Relaxed structures from a DFT study of randomly placed interstitial H atoms in Mo (Im-3m); 6.0 per 100 lattice sites

They can include metastable forms, forms that only their symmetry keeps from distorting, and reference structures, such as a clean host or a free molecule. Many lattices were held, and may come from another functional. Learned potentials proposed many of the starting structures, and made any amorphous part.

A periodic cell (12 H and 200 Mo atoms), relaxed in PBEsol with the lattice free:
212
Lattice="-3.1454 -6.2716 -12.5373 3.1461 -12.5282 6.2611 -14.1111 -1.5592 4.6864" pbc="T T T"
Mo -4.719 -7.757 -11.016
H -4.73 -9.369 -10.14
Mo -6.375 -9.399 -9.364
Mo -3.053 -9.447 -9.44
Mo -6.296 -6.255 -9.409
Mo -3.149 -6.246 -9.428
Mo -1.579 -14.094 -7.831
Mo -4.722 -10.982 -7.827
Mo -1.547 -10.991 -7.839
Mo -7.863 -10.95 -7.82
H -3.168 -8.616 -7.812
Mo -14.117 -7.863 -7.788
Mo -10.984 -7.823 -7.839
Mo -7.874 -7.821 -7.833
Mo -4.795 -7.777 -7.84
Mo -4.719 -4.687 -7.847
Mo -6.271 -15.661 -6.273
Mo -3.138 -15.663 -6.27
Mo -12.552 -12.526 -6.277
Mo -6.271 -12.533 -6.259
Mo -3.138 -12.546 -6.267
Mo -15.684 -9.394 -6.291
Mo -12.553 -9.395 -6.268
Mo -9.415 -9.396 -6.272
Mo -6.282 -9.401 -6.26
Mo -12.546 -6.257 -6.284
Mo -9.414 -6.265 -6.278
Mo -6.287 -6.26 -6.273
Mo -3.164 -6.239 -6.276
Mo -9.375 -12.534 -6.199
Mo -3.151 -9.46 -6.189
Mo -7.816 -17.219 -4.714
Mo -4.702 -17.225 -4.709
Mo -1.574 -17.216 -4.712
Mo -14.115 -14.097 -4.719
Mo -10.972 -14.101 -4.71
Mo -7.831 -14.102 -4.698
Mo -4.705 -14.101 -4.709
Mo -1.565 -14.1 -4.707
Mo -14.097 -10.973 -4.721
Mo -10.978 -10.966 -4.71
Mo -7.838 -10.963 -4.696
Mo -4.721 -10.985 -4.706
Mo -1.56 -10.995 -4.708
Mo -14.106 -7.816 -4.725
Mo -10.977 -7.832 -4.722
Mo -7.844 -7.835 -4.713
Mo -4.723 -7.827 -4.716
Mo -1.607 -7.786 -4.695
Mo -7.846 -4.708 -4.713
Mo -4.717 -4.696 -4.713
Mo -1.585 -4.68 -4.701
Mo -3.139 -12.553 -3.15
Mo -12.523 -12.545 -3.156
Mo -12.529 -9.408 -3.165
Mo -9.403 -9.407 -3.151
Mo -15.647 -9.346 -3.222
Mo -9.397 -6.273 -3.163
Mo -6.283 -6.263 -3.151
Mo -15.699 -6.238 -3.17
Mo -12.541 -6.247 -3.179
Mo -9.322 -18.756 -3.144
Mo -6.262 -18.792 -3.147
Mo -9.394 -15.65 -3.138
Mo -6.267 -15.665 -3.147
Mo -3.134 -15.669 -3.144
Mo 0.003 -15.667 -3.146
Mo -12.54 -15.648 -3.143
Mo 0.017 -12.557 -3.149
Mo -9.399 -12.531 -3.136
Mo -6.273 -12.538 -3.141
Mo -3.236 -9.45 -3.128
Mo -6.291 -9.399 -3.142
H -1.573 -8.693 -3.113
Mo -3.168 -6.249 -3.147
Mo -6.272 -3.132 -3.137
Mo -3.144 -3.133 -3.137
Mo -14.121 -17.218 -1.579
Mo -10.972 -17.218 -1.574
Mo -7.827 -17.217 -1.577
Mo -4.705 -17.229 -1.578
Mo -14.104 -14.118 -1.586
Mo -10.966 -14.103 -1.587
Mo -7.835 -14.095 -1.578
Mo -4.71 -14.117 -1.585
Mo -1.556 -14.107 -1.59
Mo -14.067 -11.073 -1.586
Mo -10.959 -10.973 -1.587
Mo -7.839 -10.964 -1.573
Mo -4.73 -10.978 -1.581
Mo -1.516 -10.979 -1.632
H -14.809 -9.408 -1.59
Mo -10.903 -7.838 -1.628
Mo -7.837 -7.832 -1.584
Mo -4.731 -7.824 -1.592
Mo -14.133 -7.715 -1.627
Mo -10.969 -4.766 -1.627
Mo -14.126 -4.681 -1.592
Mo -7.837 -4.704 -1.583
Mo -4.719 -4.684 -1.588
Mo -1.571 -4.687 -1.581
Mo -1.578 -1.563 -1.571
Mo -1.563 -7.795 -1.516
H -12.52 -7.836 -0.765
Mo -3.131 -12.611 -0.086
Mo -3.196 -6.248 -0.087
Mo -12.546 -18.783 -0.026
Mo -12.536 -15.668 -0.025
Mo -9.4 -15.659 -0.016
Mo -6.276 -15.672 -0.017
Mo -3.132 -15.676 -0.016
Mo -0.001 -15.664 -0.014
Mo -12.513 -12.566 -0.019
Mo -9.398 -12.534 -0.014
Mo -6.281 -12.531 -0.023
Mo 0.019 -12.549 -0.008
H -2.351 -10.957 0.007
Mo -12.529 -9.478 0.027
Mo -9.409 -9.401 -0.015
Mo -6.296 -9.383 -0.017
Mo 0.025 -9.402 -0.007
Mo -3.188 -9.327 -0.015
Mo -9.402 -6.265 -0.012
Mo -6.285 -6.254 -0.023
Mo 0.021 -6.262 -0.019
Mo -12.544 -6.182 0.031
Mo -9.332 -3.135 0.015
Mo -6.268 -3.126 -0.007
Mo -3.149 -3.121 -0.018
Mo 0.019 -3.121 -0.026
Mo -10.97 -17.223 1.54
Mo -7.834 -17.229 1.538
Mo -10.964 -14.101 1.547
Mo -7.837 -14.096 1.542
Mo -14.017 -11.016 1.549
Mo -7.841 -7.829 1.546
Mo -4.711 -4.674 1.549
Mo -1.527 -4.703 1.513
Mo -4.741 -14.171 1.555
Mo -1.552 -14.11 1.559
Mo 1.56 -14.095 1.559
H -3.92 -12.525 1.562
Mo -10.952 -10.977 1.555
Mo -7.838 -10.962 1.554
Mo -1.509 -10.959 1.639
Mo 1.575 -10.974 1.562
Mo -4.746 -10.885 1.571
Mo -1.518 -7.893 1.571
Mo -14.11 -7.809 1.558
Mo -10.959 -7.832 1.554
Mo -4.714 -7.821 1.556
H -2.416 -6.3 1.561
Mo -14.132 -4.687 1.561
Mo -10.968 -4.698 1.567
Mo -7.83 -4.695 1.558
Mo -7.826 -1.555 1.563
Mo -4.708 -1.549 1.562
Mo -12.542 -15.66 3.108
Mo -9.412 -15.658 3.1
Mo -6.257 -15.671 3.108
Mo -12.518 -12.542 3.118
Mo -9.399 -12.522 3.103
Mo -6.266 -12.517 3.119
Mo 0.017 -12.535 3.138
Mo -12.535 -9.39 3.124
Mo -9.414 -9.4 3.106
Mo -6.277 -9.382 3.124
Mo -3.134 -9.385 3.141
Mo 0.007 -9.399 3.149
Mo -12.538 -6.254 3.121
Mo -9.416 -6.256 3.107
Mo -6.243 -6.254 3.051
Mo 0.015 -6.274 3.146
Mo -12.556 -3.13 3.12
Mo -9.402 -3.125 3.123
Mo -6.28 -3.118 3.126
Mo -3.091 -12.528 3.195
Mo -3.173 -6.256 3.218
Mo -7.826 -14.037 4.627
Mo -10.979 -14.095 4.667
Mo -4.693 -14.093 4.686
Mo -1.556 -14.093 4.698
Mo -10.98 -10.96 4.671
Mo -7.823 -10.959 4.673
Mo -4.697 -10.954 4.7
Mo -1.557 -10.953 4.713
Mo 1.557 -10.961 4.706
Mo -7.871 -7.882 4.679
Mo -10.981 -7.819 4.671
Mo -4.701 -7.838 4.708
Mo -1.563 -7.828 4.703
H -7.041 -6.246 4.698
Mo -10.975 -4.695 4.684
Mo -7.88 -4.621 4.691
H -7.834 -15.667 5.464
Mo -9.41 -12.588 6.21
Mo -6.247 -12.52 6.248
Mo -12.535 -9.39 6.247
Mo -9.413 -9.333 6.217
Mo -12.517 -6.268 6.237
Mo -9.481 -15.662 6.273
Mo -3.122 -12.522 6.265
Mo 0.004 -12.514 6.257
Mo -6.259 -9.391 6.262
H -9.394 -10.964 7.054
Mo -7.825 -14.111 7.749
Mo -10.985 -14.087 7.816
Mo -7.745 -10.943 7.843
Mo -11.05 -10.948 7.852
H -7.829 -13.288 9.375
Mo -9.478 -12.488 9.392
Mo -10.966 -14.075 10.937

A periodic cell (12 H and 200 Mo atoms), relaxed in PBEsol with the lattice free:
212
Lattice="0.0075 -6.2555 -12.5271 -12.5344 -6.2615 3.1423 -6.2787 12.5488 -6.2789" pbc="T T T"
Mo -7.852 4.735 -17.228
Mo -12.552 0.039 -15.654
Mo -12.543 3.164 -15.667
Mo -9.414 3.164 -15.667
Mo -6.271 3.164 -15.667
Mo -6.279 6.288 -15.666
Mo -15.61 0.032 -15.625
Mo -9.483 0.039 -15.614
Mo -6.193 0.044 -15.618
Mo -17.243 -1.543 -14.085
Mo -14.101 -1.546 -14.085
Mo -10.982 -1.543 -14.081
Mo -7.831 -1.547 -14.087
Mo -4.675 -1.548 -14.09
Mo -17.245 1.608 -14.087
Mo -14.102 1.602 -14.091
Mo -10.983 1.601 -14.096
Mo -7.836 1.605 -14.091
Mo -4.691 1.598 -14.094
Mo -10.976 4.725 -14.1
Mo -7.845 4.724 -14.105
Mo -4.714 4.72 -14.117
Mo -6.222 -3.113 -12.598
Mo -3.139 -6.252 -12.521
Mo -0.07 -6.251 -12.484
Mo -15.65 -6.229 -12.507
Mo -12.543 -6.234 -12.495
Mo -6.254 -6.25 -12.511
Mo -15.671 -3.103 -12.527
Mo -12.535 -3.113 -12.519
Mo -9.409 -3.102 -12.528
Mo -3.124 -3.12 -12.526
Mo -15.68 0.027 -12.536
Mo -12.545 0.024 -12.534
Mo -9.413 0.033 -12.532
Mo -6.267 0.024 -12.534
Mo -3.141 0.01 -12.535
Mo -15.676 3.157 -12.534
Mo -12.542 3.162 -12.543
Mo -9.408 3.158 -12.543
Mo -6.277 3.154 -12.544
Mo -9.407 6.284 -12.542
Mo -6.282 6.284 -12.543
Mo -6.273 9.414 -12.543
Mo -9.401 -6.211 -12.448
Mo -7.826 -7.831 -10.95
Mo -4.698 -7.819 -10.954
Mo -14.1 -4.677 -10.961
Mo -10.974 -4.672 -10.953
Mo -4.686 -4.694 -10.953
Mo -1.575 -4.681 -10.952
H -7.035 -3.107 -10.962
Mo -1.569 -1.564 -10.962
Mo -14.106 -1.549 -10.971
Mo -10.974 -1.549 -10.968
Mo -7.868 -1.476 -10.969
Mo -4.687 -1.541 -10.959
Mo -17.249 1.594 -10.975
Mo -14.112 1.584 -10.978
Mo -10.97 1.581 -10.983
Mo -7.842 1.597 -10.98
Mo -4.714 1.582 -10.976
Mo -14.117 4.724 -10.978
Mo -10.959 4.721 -10.984
Mo -7.837 4.723 -10.978
Mo -4.719 4.704 -10.975
Mo -7.836 7.848 -10.977
Mo -14.097 -7.811 -10.947
Mo -10.968 -7.808 -10.94
Mo -7.858 -4.746 -10.944
Mo -15.715 0.02 -9.473
Mo -12.533 3.091 -9.452
Mo -12.532 -9.383 -9.38
Mo -9.394 -9.382 -9.381
Mo -12.533 -6.264 -9.391
Mo -9.392 -6.268 -9.379
Mo -6.258 -6.259 -9.384
Mo -3.13 -6.255 -9.386
Mo -15.686 -3.109 -9.409
Mo -12.528 -3.118 -9.41
Mo -9.396 -3.114 -9.39
Mo -3.12 -3.123 -9.391
Mo -12.533 0.009 -9.423
Mo -9.412 0.022 -9.408
Mo -6.264 0.021 -9.414
Mo -3.135 0.004 -9.4
Mo -3.141 3.143 -9.412
Mo -15.68 3.154 -9.408
Mo -9.404 3.151 -9.427
Mo -6.27 3.151 -9.425
Mo -9.404 6.289 -9.413
Mo -6.283 6.28 -9.41
Mo -12.542 6.359 -9.445
Mo -6.284 9.403 -9.416
Mo -6.217 -3.117 -9.325
H -12.545 4.724 -8.624
Mo -14.175 -4.694 -7.867
Mo -10.89 -4.69 -7.861
Mo -10.97 1.578 -7.852
Mo -7.842 1.577 -7.875
Mo -4.698 1.571 -7.863
Mo -7.833 4.727 -7.861
Mo -10.961 -7.824 -7.818
Mo -7.828 -7.822 -7.818
Mo -7.819 -4.692 -7.821
Mo -4.683 -4.697 -7.817
Mo -1.561 -4.699 -7.83
Mo -14.077 -1.624 -7.848
Mo -10.954 -1.556 -7.844
Mo -7.834 -1.552 -7.838
Mo -4.684 -1.559 -7.824
Mo -1.565 -1.573 -7.824
H -14.893 0.018 -7.834
Mo -17.254 1.593 -7.837
Mo -14.079 1.659 -7.837
Mo -17.25 4.711 -7.839
Mo -14.181 4.73 -7.798
Mo -10.906 4.729 -7.804
Mo -4.711 4.72 -7.842
Mo -4.726 7.85 -7.834
Mo -10.97 7.855 -7.838
Mo -7.843 7.85 -7.846
H -12.536 -4.702 -7.053
Mo -9.398 3.11 -6.354
Mo -9.392 -6.263 -6.253
Mo -6.26 -6.258 -6.266
Mo -9.4 -3.125 -6.275
Mo -6.258 -3.134 -6.267
Mo -3.116 -3.138 -6.264
Mo -12.527 -0.016 -6.332
Mo -9.405 0.009 -6.293
Mo -6.267 0.044 -6.348
Mo -3.121 0.006 -6.273
Mo -15.694 3.148 -6.267
Mo -6.324 3.142 -6.333
Mo -3.079 3.142 -6.314
Mo -12.539 3.16 -6.272
Mo -15.676 6.285 -6.261
Mo -12.554 6.309 -6.261
Mo -9.408 6.302 -6.285
Mo -6.255 6.299 -6.292
Mo -9.416 9.427 -6.279
Mo -6.282 9.425 -6.279
Mo -12.531 -9.401 -6.25
Mo -12.532 -6.331 -6.217
Mo -12.523 -3.067 -6.227
Mo -15.719 0.017 -6.2
H -4.711 3.145 -5.467
Mo -10.96 -7.837 -4.677
Mo -14.111 -4.7 -4.703
Mo -10.953 -4.705 -4.694
Mo -7.82 -4.694 -4.71
Mo -4.684 -4.695 -4.703
Mo -7.884 -1.588 -4.716
Mo -4.619 -1.604 -4.696
Mo -1.553 -1.57 -4.697
Mo -14.122 -1.542 -4.702
Mo -10.961 -1.544 -4.705
H -6.248 -0.773 -4.703
H -12.543 0.802 -4.691
Mo -4.674 1.509 -4.663
Mo -14.179 1.633 -4.696
Mo -10.914 1.629 -4.708
Mo -7.819 1.578 -4.715
Mo -1.565 1.558 -4.7
H -9.425 3.946 -4.71
Mo -17.251 4.652 -4.734
Mo -14.12 4.728 -4.693
Mo -7.757 4.684 -4.743
Mo -11.056 4.764 -4.694
Mo -4.691 4.784 -4.664
Mo -14.114 7.86 -4.703
Mo -10.984 7.865 -4.705
Mo -7.845 7.929 -4.741
Mo -4.705 7.862 -4.706
H -17.255 6.29 -3.918
H -7.847 6.3 -3.896
Mo -12.604 -3.138 -3.163
Mo -9.328 -3.14 -3.173
Mo -9.398 0.052 -3.203
Mo -12.533 -6.266 -3.116
Mo -9.399 -6.261 -3.125
Mo -6.24 -3.135 -3.125
Mo -3.117 -3.142 -3.124
Mo -15.672 0.022 -3.116
Mo -12.549 -0.02 -3.056
Mo -6.267 0.041 -3.058
Mo -3.127 -0.008 -3.116
Mo -9.399 3.129 -3.06
Mo -6.269 3.146 -3.129
Mo -3.128 3.134 -3.127
Mo -15.683 3.158 -3.123
Mo -12.545 3.159 -3.12
H -10.962 -3.14 -2.35
Mo -7.833 -4.701 -1.557
Mo -7.755 -1.602 -1.556
Mo -4.682 -1.569 -1.557
Mo -1.567 -1.569 -1.563
H -9.384 -0.776 -1.571
Mo -14.116 1.584 -1.557
Mo -10.987 1.593 -1.551
Mo -4.682 1.57 -1.555
Mo -1.571 1.572 -1.562
Mo -10.973 -4.773 -1.525
Mo -14.122 -1.557 -1.546
Mo -11.05 -1.526 -1.509
Mo -7.825 1.581 -1.549
Mo -12.553 -6.271 0.012
Mo -12.563 -3.126 0.02
Mo -9.388 -3.128 0.021
Mo -6.254 -3.131 0.01
Mo -10.969 -4.616 1.551

A periodic cell (12 H and 200 Mo atoms), relaxed in PBEsol with the lattice free:
212
Lattice="-0.0007 12.5401 6.2661 -0.0008 6.2704 -12.5329 -15.683 0.001 -0.0005" pbc="T T T"
Mo -12.564 6.273 -12.521
Mo -6.343 6.292 -12.494
Mo -3.06 6.283 -12.501
Mo -14.113 7.84 -10.963
Mo -7.85 7.846 -10.965
Mo -4.705 7.842 -10.964
Mo -1.553 7.841 -10.961
Mo -10.989 7.851 -10.954
Mo -15.674 6.277 -9.397
Mo -12.546 6.283 -9.398
Mo -9.416 6.273 -9.396
Mo -6.256 6.278 -9.398
Mo -3.129 6.288 -9.399
Mo -15.678 9.405 -9.401
Mo -12.552 9.411 -9.396
Mo -9.425 9.409 -9.4
Mo -6.269 9.406 -9.419
Mo -3.123 9.399 -9.403
Mo -15.682 12.537 -9.401
Mo -9.421 12.544 -9.395
Mo -6.282 12.579 -9.329
Mo -7.804 7.842 -7.913
Mo -4.704 10.963 -7.86
Mo -14.114 4.712 -7.826
Mo -10.977 4.701 -7.826
Mo -7.84 4.708 -7.823
Mo -4.704 4.713 -7.832
Mo -1.561 4.712 -7.834
Mo -14.112 7.84 -7.833
Mo -10.99 7.839 -7.839
Mo -4.689 7.834 -7.845
Mo -1.559 7.833 -7.834
Mo -14.119 10.97 -7.836
Mo -10.995 10.977 -7.842
Mo -7.855 10.984 -7.846
Mo -1.562 10.96 -7.845
Mo -14.12 14.103 -7.84
Mo -10.997 14.084 -7.832
Mo -7.862 14.104 -7.817
Mo -4.711 14.093 -7.83
Mo -1.551 14.099 -7.834
Mo -6.271 9.461 -6.353
Mo -12.546 3.146 -6.258
Mo -9.414 3.133 -6.261
Mo -6.281 3.153 -6.26
Mo -3.132 3.164 -6.263
Mo -9.454 6.191 -6.267
Mo -15.681 6.274 -6.267
Mo -12.555 6.272 -6.265
Mo -6.263 6.256 -6.279
Mo -3.123 6.27 -6.275
H -8.641 7.835 -6.292
Mo -12.557 9.401 -6.267
Mo -3.132 9.395 -6.279
Mo 0 9.4 -6.269
Mo -9.454 9.479 -6.275
Mo -12.553 12.531 -6.266
Mo -9.418 12.537 -6.262
Mo -6.289 12.547 -6.261
Mo -3.141 12.47 -6.314
Mo -0.008 12.526 -6.275
Mo -12.563 15.667 -6.258
Mo -6.276 15.671 -6.256
Mo -3.131 15.746 -6.303
Mo -0.003 15.684 -6.276
H -8.651 17.247 -6.256
Mo -15.681 3.155 -6.248
Mo -9.451 15.598 -6.246
H -3.141 14.104 -5.47
Mo -14.144 14.105 -4.763
Mo -14.114 4.706 -4.694
Mo -10.99 4.693 -4.689
Mo -7.843 4.695 -4.693
Mo -4.704 4.706 -4.704
Mo -1.562 4.706 -4.701
Mo -14.116 7.835 -4.701
Mo -10.999 7.831 -4.69
Mo -4.628 7.8 -4.709
Mo -1.553 7.834 -4.703
H -6.258 8.637 -4.72
Mo -14.12 10.963 -4.705
Mo -10.988 10.963 -4.71
Mo -7.858 10.984 -4.703
Mo -4.706 10.969 -4.722
Mo -1.559 10.953 -4.712
Mo -10.987 14.093 -4.7
Mo -7.86 14.105 -4.684
Mo -4.796 14.106 -4.677
Mo -1.489 14.105 -4.671
Mo -14.112 17.248 -4.702
Mo -4.704 17.246 -4.696
Mo -10.984 17.254 -4.679
Mo -1.545 17.253 -4.698
Mo -7.881 7.794 -4.627
Mo -7.816 17.238 -4.62
Mo -3.135 12.457 -3.173
Mo -3.132 15.769 -3.164
Mo -12.556 3.142 -3.132
Mo -9.41 3.141 -3.134
Mo -3.13 3.148 -3.144
Mo 0 3.14 -3.127
Mo -6.279 3.155 -3.145
Mo -15.677 6.272 -3.134
Mo -12.548 6.265 -3.13
Mo -9.423 6.258 -3.123
Mo -6.268 6.261 -3.129
Mo -3.123 6.26 -3.135
Mo -15.68 9.399 -3.135
Mo -12.555 9.381 -3.14
Mo -9.414 9.399 -3.134
Mo -6.276 9.444 -3.069
Mo -3.126 9.388 -3.14
Mo -12.518 12.46 -3.129
Mo -9.407 12.54 -3.133
Mo -6.296 12.545 -3.135
Mo 0 12.518 -3.126
H -13.321 14.105 -3.128
Mo -15.679 15.699 -3.13
Mo -9.407 15.67 -3.119
Mo -6.279 15.688 -3.118
Mo -12.512 15.752 -3.129
H -3.138 14.109 -2.381
Mo -14.12 1.574 -1.56
Mo -7.844 1.588 -1.571
Mo -4.704 1.645 -1.611
Mo -1.56 1.573 -1.57
Mo -14.115 4.705 -1.564
Mo -10.984 4.714 -1.561
Mo -7.85 4.706 -1.57
Mo -4.698 4.709 -1.581
Mo -1.559 4.7 -1.569
Mo -14.114 7.835 -1.568
Mo -10.979 7.83 -1.562
Mo -7.851 7.841 -1.566
Mo -4.697 7.841 -1.59
Mo -1.555 7.827 -1.575
Mo -10.975 10.922 -1.628
Mo -14.122 10.961 -1.564
Mo -7.852 10.978 -1.563
Mo -4.74 10.983 -1.633
Mo -1.55 10.969 -1.579
Mo -10.973 14.115 -1.561
Mo -7.851 14.123 -1.565
Mo -10.992 1.647 -1.529
Mo -14.148 14.116 -1.496
Mo -4.776 14.122 -1.535
Mo -1.5 14.123 -1.531
Mo -6.278 6.299 -0.077
Mo -15.672 0.007 -0.001
Mo -9.45 0.086 0.015
Mo -15.678 3.138 0.001
Mo -12.557 3.149 0.01
Mo -6.279 3.135 -0.019
Mo -3.119 3.13 -0.008
Mo -9.421 3.155 0.002
Mo -3.119 6.246 -0.02
Mo -15.679 6.266 0
Mo -12.548 6.274 0
Mo -9.417 6.279 -0.003
Mo -3.083 9.317 -0.014
Mo -15.676 9.403 0.001
Mo -12.557 9.392 0.003
Mo -9.401 9.397 0.008
Mo -6.291 9.405 -0.003
H -3.873 10.966 -0.016
H -10.984 11.747 0.005
Mo -0.006 12.531 0.016
Mo -12.618 12.574 0.004
Mo -9.344 12.575 -0.004
Mo -6.286 12.566 0
Mo -3.091 12.619 0.002
Mo -4.628 4.657 1.55
Mo -4.687 7.76 1.52
Mo -14.117 4.703 1.569
Mo -10.994 4.705 1.569
Mo -7.914 4.669 1.561
Mo -1.551 4.693 1.563
H -6.27 5.478 1.566
Mo -14.114 7.834 1.566
Mo -10.985 7.823 1.571
Mo -7.86 7.842 1.563
Mo -1.545 7.816 1.568
Mo -10.978 10.913 1.635
Mo -14.13 10.961 1.566
Mo -7.84 10.968 1.555
Mo -1.555 10.973 1.573
Mo -4.749 11.054 1.59
Mo -14.136 14.122 1.58
Mo -10.983 14.128 1.573
Mo -7.829 14.127 1.568
Mo -4.702 14.132 1.566
Mo -1.564 14.123 1.578
H -4.703 9.388 2.336
Mo -12.554 6.271 3.132
Mo -3.126 6.264 3.125
Mo -15.673 9.402 3.133
Mo -12.559 9.391 3.142
Mo -9.419 9.388 3.143
Mo -12.622 12.543 3.102
Mo -9.349 12.548 3.1
Mo -0.005 12.541 3.135
Mo -6.28 12.563 3.124
Mo -3.117 12.552 3.125
Mo -6.349 9.393 3.163
Mo -3.052 9.39 3.154
H -10.984 12.534 3.943
Mo -7.82 10.975 4.639
Mo -10.994 10.887 4.741
Mo -4.707 10.92 4.666
Mo -14.116 10.969 4.703
Mo -1.552 10.982 4.7
H -4.707 12.55 5.484
